Relaxed structures: C2/m TaAs2(20-1) on Fm-3m K2Te(110)

6 cells of TaAs2(20-1) on 3 of K2Te(110), with [010] along [1-1-2]; the film is strained by +3.5% and −2.5% in the plane and +0.0% along its normal. The learned potential PET-MAD placed the film on the substrate, for up to three pairs of terminations. DFT then relaxed up to 6 Å on each side of the interface, with the rest of the substrate held and the rest of the film rigid, and the same atoms of each slab alone.

The interface (72 As, 42 K, 36 Ta and 21 Te atoms), relaxed in r2SCAN+rVV10:
171
Lattice="5.7496 8.1311 0 -11.4991 8.1311 0 0 0 44.8" pbc="T T F"
K -8.629 6.262 6.533
K -2.879 6.262 6.533
K 2.871 6.262 6.533
K -8.63 9.998 6.537
K -2.88 9.998 6.537
K 2.869 9.998 6.537
Te -5.755 8.13 6.603
Te -0.005 8.13 6.603
Te 5.744 8.13 6.603
Te -2.881 4.066 9.273
Te 2.869 4.066 9.273
Te -2.881 12.197 9.273
K -0.003 2.044 9.369
K -5.753 6.087 9.371
K -0.003 6.087 9.371
K -5.752 10.175 9.369
K -0.003 10.175 9.369
K -5.753 14.218 9.371
Te 0 0 12.196
K -2.875 2.033 12.196
K -8.624 6.098 12.196
K -2.875 6.098 12.196
K 2.875 6.098 12.196
Te -5.75 8.131 12.196
Te 0 8.131 12.196
K -8.624 10.164 12.196
K -2.875 10.164 12.196
K 0 2.033 15.071
Te -2.875 4.066 15.071
Te 2.875 4.066 15.071
K -5.75 6.098 15.071
K 0 6.098 15.071
K -5.75 10.164 15.071
K 0 10.164 15.071
Te -2.875 12.197 15.071
K -5.75 14.229 15.071
Te 0 0 17.946
K -2.875 2.033 17.946
K -8.624 6.098 17.946
K -2.875 6.098 17.946
K 2.875 6.098 17.946
Te -5.75 8.131 17.946
Te 0 8.131 17.946
K -8.624 10.164 17.946
K -2.875 10.164 17.946
Te -2.847 4.037 20.709
Te -8.592 12.197 20.747
K 0.009 2.03 20.819
K -5.783 6.034 20.777
K 0.064 6.015 20.768
K -5.728 10.219 20.796
K 0.05 10.214 20.792
Te -2.866 12.21 20.767
K -5.731 14.251 20.849
K -2.843 6.2 23.277
K -8.605 10.105 23.518
K -2.769 10.194 23.526
Te -5.666 8.077 23.623
Te 0.098 8.123 23.641
Te -0.016 0.056 23.705
K -2.674 2.079 23.734
K 3.032 6.021 23.658
K -2.999 14.292 23.751
As -4.284 3.029 26.237
As -2.334 5.661 26.246
As -8.961 8.425 26.233
As -7.11 11.137 26.222
As -5.237 13.734 26.198
As -0.452 8.437 26.285
As -0.644 2.545 26.437
As 1.237 5.173 26.414
As -5.507 7.93 26.416
As 3.113 7.885 26.434
As -1.61 13.298 26.415
As -3.57 10.595 26.523
Ta 5.709 8.142 27.021
Ta 1.882 2.729 27.206
Ta -4.855 5.434 27.173
Ta 3.789 5.422 27.214
Ta -2.938 8.133 27.181
Ta -1.012 10.884 27.197
Ta -0.582 6.465 28.143
Ta -3.478 14.628 28.119
Ta -2.52 3.784 28.175
Ta -7.282 9.209 28.151
Ta 1.348 9.223 28.157
Ta -5.384 11.907 28.188
As 3.954 9.398 28.639
As 0.093 3.957 28.729
As -6.631 6.662 28.74
As 2.022 6.695 28.716
As -4.661 9.402 28.75
As -2.79 12.125 28.744
As -9.872 8.968 29.025
As -1.242 8.979 29.026
As -6.02 14.431 29.025
As -3.154 6.283 29.053
As -7.944 11.688 29.069
As 0.661 11.699 29.062
As -2.736 3.946 30.893
As -0.818 6.655 30.884
As -7.526 9.361 30.888
As 1.101 9.367 30.887
As -5.612 12.085 30.893
As -3.699 14.792 30.879
As 0.697 3.554 31.124
As -6.011 6.264 31.124
As 2.614 6.264 31.124
As -4.094 8.975 31.124
As 4.53 8.975 31.124
As -2.178 11.685 31.124
Ta -3.408 6.452 31.721
Ta -10.116 9.163 31.721
Ta -1.491 9.162 31.721
Ta -8.199 11.873 31.721
Ta 0.425 11.873 31.721
Ta -6.283 14.583 31.721
Ta -1.031 4.779 32.814
Ta -7.739 7.489 32.814
Ta 0.886 7.489 32.814
Ta -5.822 10.199 32.814
Ta 2.802 10.199 32.814
Ta -3.906 12.91 32.814
As -0.351 2.25 33.412
As 1.565 4.961 33.412
As -5.143 7.671 33.412
As 3.482 7.671 33.412
As -3.226 10.381 33.412
As -1.31 13.092 33.412
As -3.64 4.592 33.646
As -1.724 7.303 33.646
As -8.432 10.013 33.646
As 0.193 10.013 33.646
As -6.515 12.723 33.646
As -4.598 15.434 33.646
As -1.261 4.94 35.482
As -7.969 7.65 35.482
As 0.655 7.65 35.482
As -6.053 10.361 35.482
As 2.572 10.361 35.482
As -4.136 13.071 35.482
As 0.257 1.833 35.804
As 2.174 4.543 35.804
As -4.534 7.254 35.804
As 4.091 7.254 35.804
As -2.617 9.964 35.804
As -0.701 12.674 35.804
Ta -3.848 4.736 36.375
Ta -1.932 7.447 36.375
Ta -8.64 10.157 36.375
Ta -0.015 10.157 36.375
Ta -6.723 12.868 36.375
Ta -4.807 15.578 36.375
Ta -1.498 3.079 37.363
Ta 0.419 5.789 37.363
Ta -6.289 8.499 37.363
Ta 2.335 8.499 37.363
Ta -4.373 11.21 37.363
Ta -2.456 13.92 37.363
As 1.06 3.307 38.02
As -5.648 6.017 38.02
As 2.977 6.017 38.02
As -3.731 8.728 38.02
As 4.893 8.728 38.02
As -1.815 11.438 38.02
As -2.08 5.52 38.303
As -8.788 8.231 38.303
As -0.163 8.231 38.303
As -6.871 10.941 38.303
As 1.753 10.941 38.303
As -4.955 13.652 38.303

The strained slab of C2/m TaAs2(20-1) alone (72 As and 36 Ta atoms), relaxed in r2SCAN+rVV10:
108
Lattice="5.7496 8.1311 0 -11.4991 8.1311 0 0 0 25.6" pbc="T T F"
As -2.324 5.693 6.756
As -9.032 8.404 6.756
As -0.408 8.404 6.756
As -7.115 11.114 6.756
As 1.509 11.114 6.756
As -5.199 13.824 6.756
As -0.665 2.487 7.006
As 1.252 5.197 7.006
As -5.456 7.908 7.006
As 3.168 7.908 7.006
As -3.54 10.618 7.006
As -1.623 13.329 7.006
Ta 1.901 2.706 7.719
Ta -4.807 5.416 7.719
Ta 3.817 5.416 7.719
Ta -2.89 8.127 7.719
Ta 5.734 8.127 7.719
Ta -0.974 10.837 7.719
Ta -2.51 3.792 8.695
Ta -0.593 6.502 8.695
Ta -7.301 9.213 8.695
Ta 1.323 9.213 8.695
Ta -5.385 11.923 8.695
Ta -3.468 14.633 8.695
As 0.109 3.973 9.203
As -6.599 6.684 9.203
As 2.025 6.684 9.203
As -4.682 9.394 9.203
As 3.942 9.394 9.203
As -2.766 12.104 9.203
As -3.138 6.269 9.593
As -9.846 8.979 9.593
As -1.221 8.979 9.593
As -7.929 11.689 9.593
As 0.695 11.689 9.593
As -6.013 14.4 9.593
As -2.71 3.935 11.426
As -0.794 6.645 11.426
As -7.502 9.356 11.426
As 1.123 9.356 11.426
As -5.585 12.066 11.426
As -3.669 14.776 11.426
As 0.72 3.543 11.664
As -5.988 6.254 11.664
As 2.637 6.254 11.664
As -4.071 8.964 11.664
As 4.553 8.964 11.664
As -2.155 11.674 11.664
Ta -3.385 6.441 12.261
Ta -10.093 9.152 12.261
Ta -1.468 9.152 12.261
Ta -8.176 11.862 12.261
Ta 0.448 11.862 12.261
Ta -6.26 14.573 12.261
Ta -1.008 4.768 13.355
Ta -7.715 7.478 13.355
Ta 0.909 7.478 13.355
Ta -5.799 10.188 13.355
Ta 2.825 10.189 13.355
Ta -3.882 12.899 13.355
As -0.328 2.239 13.953
As 1.588 4.95 13.953
As -5.12 7.66 13.953
As 3.505 7.66 13.953
As -3.203 10.371 13.953
As -1.287 13.081 13.953
As -3.617 4.582 14.187
As -1.701 7.292 14.187
As -8.408 10.002 14.187
As 0.216 10.002 14.187
As -6.492 12.713 14.187
As -4.575 15.423 14.187
As -1.238 4.929 16.023
As -7.946 7.64 16.023
As 0.678 7.64 16.023
As -6.029 10.35 16.023
As 2.595 10.35 16.023
As -4.113 13.06 16.023
As 0.281 1.822 16.344
As 2.197 4.533 16.344
As -4.511 7.243 16.344
As 4.114 7.243 16.344
As -2.594 9.953 16.344
As -0.678 12.664 16.344
Ta -3.825 4.726 16.915
Ta -1.909 7.436 16.915
Ta -8.616 10.146 16.915
Ta 0.008 10.147 16.915
Ta -6.7 12.857 16.915
Ta -4.783 15.567 16.915
Ta -1.475 3.068 17.904
Ta 0.442 5.778 17.904
Ta -6.266 8.489 17.904
Ta 2.358 8.489 17.904
Ta -4.35 11.199 17.904
Ta -2.433 13.91 17.904
As 1.083 3.296 18.56
As -5.625 6.007 18.56
As 3 6.007 18.56
As -3.708 8.717 18.56
As 4.916 8.717 18.56
As -1.792 11.427 18.56
As -2.057 5.51 18.843
As -8.765 8.22 18.843
As -0.14 8.22 18.843
As -6.848 10.93 18.843
As 1.776 10.93 18.843
As -4.932 13.641 18.843
